Relaxed structures: AgHg2GaS4

In AgHg2GaS4, one Ag atom in 4 was replaced by Cu, Cd or Pb. All runs used one cell of 32 atoms, in which the atoms and the lattice relaxed.

Cu substituting for Ag in AgHg2GaS4 (I-42m), 1 in 4, relaxed in r2SCAN (VASP):
{"group": "I-4m2", "cell": {"a": 8.152, "c": 22.495}, "sites": [["Ag", "2b", 0, 0, 0.5], ["Ag", "2c", 0, 0.5, 0.25], ["Ag", "2d", 0, 0.5, 0.75], ["Cu", "2a", 0, 0, 0], ["Ga", "4e", 0, 0, 0.252], ["Ga", "4f", 0, 0.5, 0.0015], ["Hg", "16j", 0.2431, 0.2476, 0.8763], ["S", "8i", 0, 0.2297, 0.1937], ["S", "8i", 0, 0.2332, 0.6911], ["S", "8i", 0, 0.254, 0.9487], ["S", "8i", 0, 0.2681, 0.4421]]}

Cu substituting for Ag in AgHg2GaS4 (I-42m), 1 in 4, relaxed in PBEsol (Quantum ESPRESSO):
{"group": "I-4m2", "cell": {"a": 8.051, "c": 22.463}, "sites": [["Ag", "2b", 0, 0, 0.5], ["Ag", "2c", 0, 0.5, 0.25], ["Ag", "2d", 0, 0.5, 0.75], ["Cu", "2a", 0, 0, 0], ["Ga", "4e", 0, 0, 0.252], ["Ga", "4f", 0, 0.5, 0.0013], ["Hg", "16j", 0.2435, 0.2475, 0.8763], ["S", "8i", 0, 0.233, 0.1937], ["S", "8i", 0, 0.2367, 0.691], ["S", "8i", 0, 0.2506, 0.9484], ["S", "8i", 0, 0.2649, 0.4422]]}

Cd substituting for Ag in AgHg2GaS4 (I-42m), 1 in 4, relaxed in r2SCAN (VASP):
{"group": "I-4m2", "cell": {"a": 8.259, "c": 22.664}, "sites": [["Ag", "2b", 0, 0, 0.5], ["Ag", "2c", 0, 0.5, 0.25], ["Ag", "2d", 0, 0.5, 0.75], ["Cd", "2a", 0, 0, 0], ["Ga", "4e", 0, 0, 0.2506], ["Ga", "4f", 0, 0.5, 0.0019], ["Hg", "16j", 0.2444, 0.2512, 0.3731], ["S", "8i", 0, 0.2301, 0.1939], ["S", "8i", 0, 0.2315, 0.6932], ["S", "8i", 0, 0.2683, 0.4433], ["S", "8i", 0, 0.2709, 0.9424]]}

Cd substituting for Ag in AgHg2GaS4 (I-42m), 1 in 4, relaxed in PBEsol (Quantum ESPRESSO):
{"group": "I-4m2", "cell": {"a": 8.154, "c": 22.61}, "sites": [["Ag", "2b", 0, 0, 0.5], ["Ag", "2c", 0, 0.5, 0.25], ["Ag", "2d", 0, 0.5, 0.75], ["Cd", "2a", 0, 0, 0], ["Ga", "4e", 0, 0, 0.2506], ["Ga", "4f", 0, 0.5, 0.0021], ["Hg", "16j", 0.2447, 0.2512, 0.3732], ["S", "8i", 0, 0.2337, 0.1938], ["S", "8i", 0, 0.235, 0.6931], ["S", "8i", 0, 0.2646, 0.4431], ["S", "8i", 0, 0.2693, 0.9418]]}

Pb substituting for Ag in AgHg2GaS4 (I-42m), 1 in 4, relaxed in r2SCAN (VASP):
{"group": "I-4m2", "cell": {"a": 8.422, "c": 22.24}, "sites": [["Ag", "2b", 0, 0, 0.5], ["Ag", "2c", 0, 0.5, 0.25], ["Ag", "2d", 0, 0.5, 0.75], ["Ga", "4e", 0, 0, 0.2481], ["Ga", "4f", 0, 0.5, 0.5013], ["Hg", "16j", 0.2356, 0.2484, 0.3715], ["Pb", "2a", 0, 0, 0], ["S", "8i", 0, 0.2282, 0.6953], ["S", "8i", 0, 0.2309, 0.1928], ["S", "8i", 0, 0.2707, 0.4451], ["S", "8i", 0, 0.2878, 0.9344]]}

Pb substituting for Ag in AgHg2GaS4 (I-42m), 1 in 4, relaxed in PBEsol (Quantum ESPRESSO):
{"group": "I-4m2", "cell": {"a": 8.293, "c": 22.291}, "sites": [["Ag", "2b", 0, 0, 0.5], ["Ag", "2c", 0, 0.5, 0.25], ["Ag", "2d", 0, 0.5, 0.75], ["Ga", "4e", 0, 0, 0.2485], ["Ga", "4f", 0, 0.5, 0.5005], ["Hg", "16j", 0.2365, 0.249, 0.3716], ["Pb", "2a", 0, 0, 0], ["S", "8i", 0, 0.2322, 0.6951], ["S", "8i", 0, 0.2347, 0.1931], ["S", "8i", 0, 0.2663, 0.4446], ["S", "8i", 0, 0.287, 0.934]]}
